Relaxed crystal structures

Ba3LaRhO6 (R-3c), relaxed in r2SCAN:
{"group": "R-3c", "cell": {"a": 10.357, "c": 11.926}, "sites": [["Ba", "18e", 0.3691, 0, 0.25], ["La", "6a", 0, 0, 0.25], ["Rh", "6b", 0, 0, 0], ["O", "36f", 0.0203, 0.1736, 0.3935]]}

Ra3AcRhO6 (R-3c), relaxed in r2SCAN:
{"group": "R-3c", "cell": {"a": 10.651, "c": 12.303}, "sites": [["Ra", "18e", 0.3702, 0, 0.25], ["Ac", "6a", 0, 0, 0.25], ["Rh", "6b", 0, 0, 0], ["O", "36f", 0.0195, 0.1709, 0.3963]]}

Ra3LaCoO6 (R-3c), relaxed in r2SCAN:
{"group": "R-3c", "cell": {"a": 10.553, "c": 11.893}, "sites": [["Ra", "18e", 0.368, 0, 0.25], ["La", "6a", 0, 0, 0.25], ["Co", "6b", 0, 0, 0], ["O", "36f", 0.0163, 0.1622, 0.3982]]}

Ra3CoScO6 (Cmcm), relaxed in r2SCAN:
{"group": "Cmcm", "cell": {"a": 5.862, "b": 22.059, "c": 5.861}, "sites": [["Ra", "4c", 0, 0.7497, 0.25], ["Ra", "4c", 0, 0.9285, 0.25], ["Ra", "4c", 0, 0.5703, 0.25], ["Sc", "4c", 0, 0.3526, 0.25], ["Co", "4c", 0, 0.1435, 0.25], ["O", "16h", 0.2546, 0.3381, 0.9963], ["O", "4c", 0, 0.4407, 0.25], ["O", "4c", 0, 0.062, 0.25]]}

Ra3CoScO6 (I4mm), relaxed in r2SCAN:
{"group": "I4mm", "cell": {"a": 4.141, "c": 22.109}, "sites": [["Ra", "2a", 0, 0, 0], ["Ra", "2a", 0, 0, 0.1844], ["Ra", "2a", 0, 0, 0.8256], ["Sc", "2a", 0, 0, 0.6052], ["Co", "2a", 0, 0, 0.3956], ["O", "4b", 0, 0.5, 0.0887], ["O", "4b", 0, 0.5, 0.913], ["O", "2a", 0, 0, 0.6943], ["O", "2a", 0, 0, 0.3149]]}

Ra3CoScO6 (Aea2), relaxed in r2SCAN:
{"group": "Aea2", "cell": {"a": 5.901, "b": 5.901, "c": 22.109}, "sites": [["Ra", "4a", 0, 0, 0], ["Ra", "4a", 0, 0, 0.1807], ["Ra", "4a", 0, 0, 0.364], ["Co", "4a", 0, 0, 0.5759], ["Sc", "4a", 0, 0, 0.7833], ["O", "4a", 0, 0, 0.4884], ["O", "4a", 0, 0, 0.8719], ["O", "8b", 0.2092, 0.2093, 0.5938], ["O", "8b", 0.2501, 0.25, 0.7661]]}

Ra3CoScO6 (Pc), relaxed in r2SCAN:
{"group": "Pc", "cell": {"a": 11.369, "b": 5.977, "c": 5.918, "beta": 104.57}, "sites": [["Ra", "2a", 0, 0.226, 0], ["Ra", "2a", 0.2736, 0.2544, 0.6331], ["Ra", "2a", 0.6382, 0.245, 0.8085], ["Co", "2a", 0.8523, 0.3038, 0.4433], ["Sc", "2a", 0.4329, 0.2486, 0.2102], ["O", "2a", 0.0249, 0.2628, 0.5107], ["O", "2a", 0.2551, 0.244, 0.1247], ["O", "2a", 0.4673, 0.0003, 0.9768], ["O", "2a", 0.4649, 0.5, 0.4753], ["O", "2a", 0.7976, 0.0669, 0.5574], ["O", "2a", 0.8218, 0.4695, 0.1704]]}

Ra3ScRhO6 (C2/m), relaxed in r2SCAN:
{"group": "C2/m", "cell": {"a": 22.272, "b": 4.167, "c": 8.368, "beta": 100.7}, "sites": [["Ra", "2b", 0, 0.5, 0], ["Ra", "2d", 0, 0.5, 0.5], ["Ra", "4i", 0.6819, 0, 0.0992], ["Ra", "4i", 0.682, 0, 0.5844], ["Sc", "4i", 0.0968, 0, 0.2985], ["Rh", "4i", 0.0954, 0, 0.7974], ["O", "4i", 0.991, 0, 0.2453], ["O", "4i", 0.5919, 0, 0.2938], ["O", "4i", 0.0952, 0, 0.0403], ["O", "4i", 0.0947, 0, 0.5535], ["O", "4i", 0.191, 0, 0.3427], ["O", "4i", 0.1825, 0, 0.8414]]}
